Relaxed crystal structures

BeCN2 (R-3m), relaxed in r2SCAN+rVV10:
{"group": "R-3m", "cell": {"a": 2.902, "c": 13.267}, "sites": [["Be", "3a", 0, 0, 0], ["C", "3b", 0, 0, 0.5], ["N", "6c", 0, 0, 0.408]]}

BeCN2 (P3221), relaxed in r2SCAN+rVV10:
{"group": "P3_221", "cell": {"a": 2.982, "c": 13.233}, "sites": [["Be", "3a", 0.1625, 0, "2/3"], ["C", "3b", 0.4001, 0, "1/6"], ["N", "6c", 0.1229, 0.4616, 0.7443]]}

BeCN2 (P63/mmc), relaxed in r2SCAN+rVV10:
{"group": "P6_3/mmc", "cell": {"a": 2.901, "c": 8.854}, "sites": [["Be", "2a", 0, 0, 0], ["C", "2c", "1/3", "2/3", 0.25], ["N", "4f", "1/3", "2/3", 0.1121]]}

BeCN2 (Cmc21), relaxed in r2SCAN+rVV10:
{"group": "Cmc2_1", "cell": {"a": 2.931, "b": 6.259, "c": 9.421}, "sites": [["Be", "4a", 0, 0.289, 0.015], ["N", "4a", 0, 0.3234, 0.1822], ["C", "4a", 0, 0.2798, 0.3034], ["N", "4a", 0, 0.238, 0.4352]]}

CuCN2 (Cmcm), relaxed in r2SCAN+rVV10:
{"group": "Cmcm", "cell": {"a": 2.951, "b": 6.116, "c": 9.368}, "sites": [["Cu", "4a", 0, 0, 0], ["C", "4c", 0, 0.3884, 0.25], ["N", "8f", 0, 0.3793, 0.1191]]}

Mn(CN2)2 (P-3m1), relaxed in r2SCAN+rVV10:
{"group": "P-3m1", "cell": {"a": 3.041, "c": 9.789}, "sites": [["Mn", "1a", 0, 0, 0], ["N", "2d", "1/3", "2/3", 0.1043], ["C", "2d", "1/3", "2/3", 0.2387], ["N", "2d", "1/3", "2/3", 0.3582]]}

Al2(CN2)3 (C2/m), relaxed in r2SCAN+rVV10:
{"group": "C2/m", "cell": {"a": 5.386, "b": 9.321, "c": 4.933, "beta": 111.58}, "sites": [["Al", "4g", 0, 0.3357, 0], ["C", "2d", 0.5, 0, 0.5], ["C", "4h", 0, 0.1837, 0.5], ["N", "4i", 0.4686, 0, 0.2428], ["N", "8j", 0.8889, 0.1884, 0.2355]]}

FeCN2 (P63/mmc), relaxed in r2SCAN+rVV10:
{"group": "P6_3/mmc", "cell": {"a": 3.118, "c": 9.56}, "sites": [["Fe", "2a", 0, 0, 0], ["C", "2c", "1/3", "2/3", 0.25], ["N", "4f", "1/3", "2/3", 0.1216]]}
